Relaxed structures: Pnma CaZrO3(010) on I-42m Cu2CdSnS4(001)

1 cell of CaZrO3(010) on 1 of Cu2CdSnS4(001), with [001] along [100]; the film is strained by −0.2% and −3.6% in the plane and +1.3% along its normal. The learned potential PET-MAD placed the film on the substrate, for up to three pairs of terminations. DFT then relaxed up to 6 Å on each side of the interface, with the rest of the substrate held and the rest of the film rigid, and the same atoms of each slab alone.

The interface (10 Ca, 5 Cd, 10 Cu, 30 O, 20 S, 5 Sn and 10 Zr atoms), relaxed in r2SCAN+rVV10:
90
Lattice="5.559 0 0 0 5.559 0 0 0 60.48" pbc="T T F"
Cu 0.001 2.786 7.343
S 4.006 1.345 7.422
S 1.565 4.215 7.422
Cd 0.002 0 8.928
Sn 2.784 2.78 8.957
S 1.438 1.434 10.484
S 4.131 4.121 10.483
Cu 0.003 2.775 11.659
Cu 2.784 5.553 11.655
S 4.217 1.342 12.856
S 1.342 4.217 12.856
Sn 0 0 14.376
Cd 2.78 2.78 14.376
S 1.342 1.342 15.895
S 4.217 4.217 15.895
Cu 2.78 0 17.09
Cu 0 2.78 17.09
S 4.122 1.437 18.284
S 1.437 4.122 18.284
Cd 0 0 19.804
Sn 2.78 2.78 19.804
S 1.437 1.437 21.323
S 4.122 4.122 21.323
Cu 2.78 0 22.518
Cu 0 2.78 22.518
S 4.217 1.342 23.712
S 1.342 4.217 23.712
Sn 0 0 25.232
Cd 2.78 2.78 25.232
S 1.342 1.342 26.752
S 4.217 4.217 26.752
Cu 2.782 0.003 27.946
Cu 0.006 2.785 27.929
S 4.133 1.448 29.119
S 1.426 4.128 29.13
Sn 2.787 2.796 30.636
Cd 0.007 0.03 30.661
S 1.606 1.315 32.139
S 4.091 4.17 32.136
Cu 5.497 2.585 32.778
O 0.406 5.028 34.631
O 5.169 2.249 34.689
Zr 1.347 1.246 35.046
Zr 4.249 4.097 35.051
O 2.578 2.83 35.435
O 3.006 0.056 35.521
Ca 4.079 1.538 36.931
Ca 1.503 4.274 36.908
O 0.809 1.063 36.998
O 4.776 3.852 36.996
O 2.489 2.969 38.541
O 3.113 0.201 38.566
Zr 1.408 1.267 39.03
Zr 4.18 4.052 39.033
O 5.282 2.378 39.501
O 0.31 5.156 39.508
Ca 4.241 1.008 41.041
O 1.988 1.503 41.042
Ca 1.344 3.791 41.039
O 3.602 4.267 41.043
O 5.266 2.352 42.611
O 0.331 5.133 42.605
Zr 1.411 1.271 43.067
Zr 4.191 4.052 43.067
O 3.112 0.187 43.529
O 2.496 2.962 43.536
O 0.833 1.043 45.095
Ca 4.136 1.539 45.092
O 4.78 3.838 45.095
Ca 1.479 4.311 45.093
O 3.113 0.191 46.662
O 2.492 2.968 46.658
Zr 1.409 1.273 47.119
Zr 4.191 4.053 47.12
O 5.269 2.358 47.583
O 0.328 5.139 47.588
Ca 4.23 1.015 49.142
O 1.979 1.495 49.128
Ca 1.369 3.795 49.143
O 3.621 4.274 49.129
O 5.212 2.289 50.801
O 0.387 5.068 50.803
Zr 1.443 1.278 51.184
Zr 4.156 4.056 51.185
O 3.206 0.278 51.556
O 2.392 3.057 51.554
Ca 4.368 1.547 53.025
Ca 1.23 4.327 53.022
O 0.954 1.02 53.176
O 4.646 3.797 53.176

The strained slab of Pnma CaZrO3(010) alone (10 Ca, 30 O and 10 Zr atoms), relaxed in r2SCAN+rVV10:
50
Lattice="5.559 0 0 0 5.559 0 0 0 32" pbc="T T F"
O 5.203 2.302 6.702
O 0.408 5.08 6.703
Zr 1.284 1.301 7.173
Zr 4.325 4.08 7.173
O 3.007 0.051 7.543
O 2.602 2.831 7.541
Ca 4.045 1.527 8.986
Ca 1.563 4.306 8.984
O 0.791 1.082 9.103
O 4.818 3.861 9.103
O 3.099 0.192 10.639
O 2.509 2.97 10.633
Zr 1.412 1.282 11.136
Zr 4.194 4.059 11.136
O 5.303 2.404 11.627
O 0.303 5.185 11.627
Ca 4.251 1.022 13.141
O 1.997 1.517 13.143
Ca 1.353 3.805 13.14
O 3.611 4.281 13.143
O 5.275 2.366 14.712
O 0.341 5.147 14.706
Zr 1.42 1.285 15.168
Zr 4.2 4.066 15.168
O 3.121 0.201 15.63
O 2.506 2.976 15.637
O 0.842 1.057 17.195
Ca 4.145 1.553 17.193
O 4.789 3.852 17.196
Ca 1.488 4.325 17.194
O 3.122 0.205 18.763
O 2.501 2.982 18.759
Zr 1.419 1.287 19.22
Zr 4.2 4.067 19.221
O 5.278 2.372 19.684
O 0.338 5.153 19.689
Ca 4.239 1.029 21.243
O 1.988 1.509 21.229
Ca 1.378 3.809 21.244
O 3.63 4.288 21.23
O 5.221 2.303 22.902
O 0.396 5.082 22.904
Zr 1.452 1.292 23.285
Zr 4.165 4.07 23.285
O 3.215 0.292 23.657
O 2.402 3.071 23.655
Ca 4.377 1.561 25.126
Ca 1.24 4.341 25.123
O 0.963 1.034 25.277
O 4.655 3.811 25.277

The interface (10 Ca, 5 Cd, 10 Cu, 30 O, 20 S, 5 Sn and 10 Zr atoms), relaxed in r2SCAN+rVV10:
90
Lattice="5.559 0 0 0 5.559 0 0 0 60.48" pbc="T T F"
Cu 0.001 2.786 7.239
S 4.006 1.345 7.319
S 1.565 4.215 7.319
Cd 0.002 0 8.824
Sn 2.784 2.78 8.853
S 1.438 1.434 10.381
S 4.131 4.121 10.38
Cu 0.003 2.775 11.555
Cu 2.784 5.553 11.552
S 4.217 1.342 12.753
S 1.342 4.217 12.753
Sn 0 0 14.272
Cd 2.78 2.78 14.272
S 1.342 1.342 15.792
S 4.217 4.217 15.792
Cu 2.78 0 16.986
Cu 0 2.78 16.986
S 4.122 1.437 18.181
S 1.437 4.122 18.181
Cd 0 0 19.701
Sn 2.78 2.78 19.701
S 1.437 1.437 21.22
S 4.122 4.122 21.22
Cu 2.78 0 22.415
Cu 0 2.78 22.415
S 4.217 1.342 23.609
S 1.342 4.217 23.609
Sn 0 0 25.129
Cd 2.78 2.78 25.129
S 1.342 1.342 26.649
S 4.217 4.217 26.649
Cu 2.79 0.012 27.838
Cu 5.558 2.782 27.835
S 4.144 1.429 29.033
S 1.438 4.129 29.017
Sn 2.749 2.753 30.522
Cd 5.547 5.515 30.568
S 1.478 1.394 32.037
S 4.061 4.106 32.063
Cu 5.167 2.468 32.966
O 5.277 1.687 34.697
Ca 1.968 2.234 34.79
O 1.357 4.407 34.77
Ca 4.793 5.006 34.805
O 3.033 0.84 36.233
O 3.671 3.613 36.219
Zr 4.736 1.935 36.729
Zr 1.946 4.701 36.67
O 0.204 0.177 37.128
O 0.914 2.945 37.176
O 4.153 2.145 38.742
Ca 1.904 1.649 38.764
Ca 4.785 4.447 38.759
O 2.532 4.924 38.753
O 0.253 0.227 40.311
O 0.877 3.008 40.305
Zr 4.737 1.927 40.767
Zr 1.956 4.705 40.767
O 3.042 0.837 41.236
O 3.658 3.622 41.229
O 5.325 1.713 42.795
Ca 2.025 2.187 42.792
O 1.379 4.477 42.794
Ca 4.682 4.973 42.792
O 3.038 0.843 44.358
O 3.658 3.626 44.362
Zr 4.736 1.928 44.819
Zr 1.955 4.707 44.819
O 0.256 0.233 45.283
O 0.874 3.014 45.288
Ca 1.89 1.667 46.844
O 4.147 2.143 46.848
Ca 4.787 4.442 46.846
O 2.534 4.937 46.847
O 0.253 0.227 48.416
O 0.877 3.008 48.41
Zr 4.732 1.917 48.862
Zr 1.956 4.698 48.863
O 3.043 0.83 49.36
O 3.649 3.612 49.352
O 5.349 1.716 50.892
O 1.34 4.494 50.891
Ca 2.089 2.167 50.997
Ca 4.601 4.948 50.996
O 3.13 0.702 52.459
O 3.555 3.48 52.454
Zr 4.859 1.942 52.824
Zr 1.828 4.72 52.823
O 0.177 0.157 53.272
O 0.949 2.937 53.28

The strained slab of Pnma CaZrO3(010) alone (10 Ca, 30 O and 10 Zr atoms), relaxed in r2SCAN+rVV10:
50
Lattice="5.559 0 0 0 5.559 0 0 0 32" pbc="T T F"
O 5.221 1.667 6.717
O 1.511 4.447 6.716
Ca 1.807 2.2 6.866
Ca 4.924 4.979 6.867
O 2.964 0.921 8.325
O 3.769 3.701 8.327
Zr 4.724 1.925 8.704
Zr 2.008 4.705 8.703
O 0.223 0.159 9.095
O 0.951 2.938 9.092
Ca 1.926 1.658 10.745
Ca 4.804 4.437 10.749
O 4.187 2.133 10.754
O 2.544 4.915 10.754
O 0.273 0.219 12.316
O 0.897 3 12.31
Zr 4.756 1.919 12.772
Zr 1.976 4.698 12.772
O 3.062 0.829 13.241
O 3.678 3.614 13.233
O 5.345 1.705 14.8
Ca 2.045 2.179 14.797
O 1.399 4.469 14.799
Ca 4.702 4.965 14.797
O 3.058 0.836 16.363
O 3.678 3.618 16.367
Zr 4.756 1.92 16.824
Zr 1.975 4.699 16.824
O 0.276 0.226 17.287
O 0.894 3.006 17.293
Ca 1.91 1.659 18.849
O 4.167 2.135 18.852
Ca 4.807 4.434 18.85
O 2.554 4.929 18.852
O 0.273 0.219 20.421
O 0.897 3 20.415
Zr 4.752 1.909 20.867
Zr 1.976 4.691 20.867
O 3.063 0.822 21.365
O 3.668 3.604 21.357
O 5.369 1.708 22.897
O 1.36 4.486 22.896
Ca 2.109 2.16 23.002
Ca 4.621 4.94 23.001
O 3.15 0.694 24.463
O 3.575 3.472 24.459
Zr 4.879 1.934 24.828
Zr 1.848 4.712 24.828
O 0.197 0.149 25.277
O 0.969 2.929 25.285
